Relaxed structures from a DFT study of the gas-phase ligand exchange MoF6 + TiCl4 → MoClF5 + TiCl3F

They can include metastable forms and fragments. Learned potentials proposed many of the starting structures.

An intermediate (4 Cl, 6 F, 1 Mo and 1 Ti atoms, singlet), relaxed in ωB97X-D3(BJ):
12
pbc="F F F"
Mo 0.038 0.245 1.551
F -1.723 0.093 1.153
F 0.58 -1.381 2.15
F 0.068 -0.971 -0.096
F 0.204 2.001 2.01
F -0.526 0.26 3.287
F 1.793 0.431 1.102
Ti -0.063 -0.335 -2.008
Cl 1.813 -1.278 -2.477
Cl -1.729 -1.662 -2.334
Cl -0.284 1.001 -3.708
Cl -0.17 1.595 -0.632
